Relaxed surfaces of Nb2GaSiGe2 (Pmma)

Miller indices refer to the conventional cell with roughly a = 3.6 Å, b = 3.6 Å, c = 14.8 Å. A slab's termination, or an adsorbate's site, needn't be the most stable one. Unless it was free, the lattice is the bulk crystal's, which may come from another functional.

A (001) slab (2 Ga, 4 Ge, 4 Nb and 2 Si atoms), relaxed in RPBE:
12
Lattice="3.695 0 0 0 3.7208 0 0 0 27.4055" pbc="T T F"
Ge 1.847 0.93 7.345
Nb 0 2.791 8.064
Si 0 0.93 10.086
Ga 1.847 2.791 10.086
Nb 1.847 0.93 12.225
Ge 0 2.791 12.734
Ge 0 0.93 14.671
Nb 1.847 2.791 15.181
Ga 1.847 0.93 17.32
Si 0 2.791 17.319
Nb 0 0.93 19.341
Ge 1.847 2.791 20.06

A (001) slab with O added as an adsorbate (8 Ga, 16 Ge, 16 Nb, 1 O and 8 Si atoms), relaxed in RPBE with the first 24 atoms held:
49
Lattice="0 7.4415 0 -7.3899 -3.7208 0 0 0 27.4055" pbc="T T F"
Ge -5.542 -2.791 6.095
Ge -5.542 0.93 6.095
Ge -1.847 0.93 6.095
Ge -1.847 4.651 6.095
Nb -3.695 -0.93 6.814
Nb -3.695 2.791 6.814
Nb 0 2.791 6.814
Nb 0 6.511 6.814
Ga -5.542 -0.93 8.836
Ga -1.847 -0.93 8.836
Si -3.695 0.93 8.836
Si 0 0.93 8.836
Ga -5.542 2.791 8.836
Ga -1.847 2.791 8.836
Si -3.695 4.651 8.836
Si 0 4.651 8.836
Nb -5.542 -2.791 10.975
Nb -5.542 0.93 10.975
Nb -1.847 0.93 10.975
Nb -1.847 4.651 10.975
Ge -3.695 -0.93 11.484
Ge -3.695 2.791 11.484
Ge 0 2.791 11.484
Ge 0 6.511 11.484
Ge -3.699 0.93 13.432
Ge 0 0.93 13.43
Ge -3.69 4.651 13.432
Ge 0 4.651 13.392
Nb -5.553 -0.931 13.949
Nb -5.553 2.792 13.949
Nb -1.837 2.79 13.949
Nb -1.837 6.512 13.949
Si 0 2.742 16.037
Si 0 6.56 16.037
Si -3.695 -0.93 16.059
Ga -5.642 0.93 16.133
Ga -1.876 0.93 16.056
Si -3.695 2.791 16.059
Ga -5.514 4.651 16.056
Ga -1.748 4.651 16.133
Nb -3.747 0.931 18.081
Nb 0 0.931 18.091
Nb -3.643 4.651 18.081
Ge -5.484 -1.008 18.803
Ge -1.905 -0.853 18.801
Ge -1.906 2.713 18.803
Ge -5.485 2.868 18.801
Nb 0 4.65 18.916
O 0 4.651 20.637

A (001) slab with O added as an adsorbate (8 Ga, 16 Ge, 16 Nb, 1 O and 8 Si atoms), relaxed in RPBE with the first 24 atoms held:
49
Lattice="0 7.4415 0 -7.3899 -3.7208 0 0 0 27.4055" pbc="T T F"
Ge -5.542 -2.791 6.095
Ge -5.542 0.93 6.095
Ge -1.847 0.93 6.095
Ge -1.847 4.651 6.095
Nb -3.695 -0.93 6.814
Nb -3.695 2.791 6.814
Nb 0 2.791 6.814
Nb 0 6.511 6.814
Ga -5.542 -0.93 8.836
Ga -1.847 -0.93 8.836
Si -3.695 0.93 8.836
Si 0 0.93 8.836
Ga -5.542 2.791 8.836
Ga -1.847 2.791 8.836
Si -3.695 4.651 8.836
Si 0 4.651 8.836
Nb -5.542 -2.791 10.975
Nb -5.542 0.93 10.975
Nb -1.847 0.93 10.975
Nb -1.847 4.651 10.975
Ge -3.695 -0.93 11.484
Ge -3.695 2.791 11.484
Ge 0 2.791 11.484
Ge 0 6.511 11.484
Ge -3.694 0.926 13.426
Ge -0.002 0.929 13.407
Ge -3.693 4.65 13.407
Ge -0.001 4.647 13.426
Nb -5.542 -0.931 13.942
Nb -1.85 -0.932 13.926
Nb -5.542 2.788 13.915
Nb -1.845 2.789 13.926
Si -3.695 2.776 16.045
Ga -5.542 4.625 16.025
Si 0 6.497 16.045
Si -7.377 -0.928 16.107
Si -3.708 -0.928 16.107
Ga -5.542 0.93 16.108
Ga -1.801 0.93 16.063
Ga -1.894 4.651 16.063
Nb -7.252 -2.905 18.127
Nb -3.609 0.995 18.074
Nb -3.833 4.537 18.127
Nb -0.086 4.716 18.074
Ge -1.936 -0.93 18.691
Ge -1.759 2.791 18.691
Ge -5.542 2.586 18.901
O -5.542 -2.13 19.187
Ge -5.542 -0.219 19.6

A (001) slab with O added as an adsorbate (8 Ga, 16 Ge, 16 Nb, 1 O and 8 Si atoms), relaxed in RPBE with the first 24 atoms held:
49
Lattice="0 7.4415 0 -7.3899 -3.7208 0 0 0 27.4055" pbc="T T F"
Ge -5.542 -2.791 6.095
Ge -5.542 0.93 6.095
Ge -1.847 0.93 6.095
Ge -1.847 4.651 6.095
Nb -3.695 -0.93 6.814
Nb -3.695 2.791 6.814
Nb 0 2.791 6.814
Nb 0 6.511 6.814
Ga -5.542 -0.93 8.836
Ga -1.847 -0.93 8.836
Si -3.695 0.93 8.836
Si 0 0.93 8.836
Ga -5.542 2.791 8.836
Ga -1.847 2.791 8.836
Si -3.695 4.651 8.836
Si 0 4.651 8.836
Nb -5.542 -2.791 10.975
Nb -5.542 0.93 10.975
Nb -1.847 0.93 10.975
Nb -1.847 4.651 10.975
Ge -3.695 -0.93 11.484
Ge -3.695 2.791 11.484
Ge 0 2.791 11.484
Ge 0 6.511 11.484
Ge -7.384 -2.791 13.404
Ge -7.388 0.927 13.427
Ge -3.696 0.931 13.417
Ge -3.691 4.649 13.422
Nb -1.843 -0.926 13.932
Nb -5.545 2.79 13.936
Nb -1.838 2.784 13.938
Nb -5.541 -0.936 13.958
Ga -1.846 4.651 16.046
Ga -5.566 -2.798 16.091
Si -3.691 -0.931 16.06
Ga -5.527 0.938 16.076
Ga -1.829 0.928 16.073
Si -7.384 2.772 16.066
Si -3.682 2.792 16.053
Si -0.001 2.791 16.092
Nb -3.666 4.67 18.048
Nb -3.655 0.938 18.109
Nb -7.381 0.986 18.074
Nb -7.377 -2.773 18.25
Ge -5.459 2.788 18.738
Ge -1.855 2.856 18.707
Ge -1.833 -0.919 18.787
Ge -5.556 -0.907 18.989
O -6.622 -2.066 19.995

A (001) slab (8 Ga, 16 Ge, 16 Nb and 8 Si atoms), relaxed in RPBE with the first 24 atoms held:
48
Lattice="0 7.4415 0 -7.3899 -3.7208 0 0 0 27.4055" pbc="T T F"
Ge -5.542 -2.791 6.095
Ge -5.542 0.93 6.095
Ge -1.847 0.93 6.095
Ge -1.847 4.651 6.095
Nb -3.695 -0.93 6.814
Nb -3.695 2.791 6.814
Nb 0 2.791 6.814
Nb 0 6.511 6.814
Ga -5.542 -0.93 8.836
Ga -1.847 -0.93 8.836
Si -3.695 0.93 8.836
Si 0 0.93 8.836
Ga -5.542 2.791 8.836
Ga -1.847 2.791 8.836
Si -3.695 4.651 8.836
Si 0 4.651 8.836
Nb -5.542 -2.791 10.975
Nb -5.542 0.93 10.975
Nb -1.847 0.93 10.975
Nb -1.847 4.651 10.975
Ge -3.695 -0.93 11.484
Ge -3.695 2.791 11.484
Ge 0 2.791 11.484
Ge 0 6.511 11.484
Ge -3.695 0.93 13.42
Ge 0 0.93 13.42
Ge -3.695 4.651 13.42
Ge 0 4.651 13.42
Nb -5.542 -0.93 13.933
Nb -1.848 -0.93 13.933
Nb -5.542 2.791 13.933
Nb -1.848 2.791 13.933
Ga -5.542 -2.79 16.069
Si -3.695 -0.93 16.067
Ga -5.543 0.93 16.069
Ga -1.847 0.93 16.069
Si -3.695 2.791 16.067
Si 0 2.791 16.066
Ga -1.847 4.651 16.069
Si 0 6.511 16.066
Nb -3.695 0.931 18.093
Nb 0 0.931 18.092
Nb -3.695 4.651 18.093
Nb 0 4.65 18.091
Ge -5.542 -0.93 18.804
Ge -1.847 -0.93 18.802
Ge -5.543 2.791 18.802
Ge -1.848 2.79 18.804
